Relaxed crystal structures

Ca4Ni2RuC5 (C2), relaxed in r2SCAN:
{"group": "C2", "cell": {"a": 11.037, "b": 3.911, "c": 9.68, "beta": 112.5}, "sites": [["Ca", "4c", 0.1003, -0.0023, 0.3948], ["Ca", "4c", 0.2531, 0, 0.8373], ["Ni", "4c", 0.4597, 0.9905, 0.1651], ["Ru", "2a", 0, 0.0238, 0], ["C", "2a", 0, 0.5469, 0], ["C", "4c", 0.3276, -0.0009, 0.3914], ["C", "4c", 0.398, 0.001, 0.3116]]}

ThCr2Si2C (P4/mmm), relaxed in PBEsol:
{"group": "P4/mmm", "cell": {"a": 3.982, "c": 5.247}, "sites": [["Th", "1a", 0, 0, 0], ["Cr", "2e", 0, 0.5, 0.5], ["Si", "2h", 0.5, 0.5, 0.2332], ["C", "1b", 0, 0, 0.5]]}
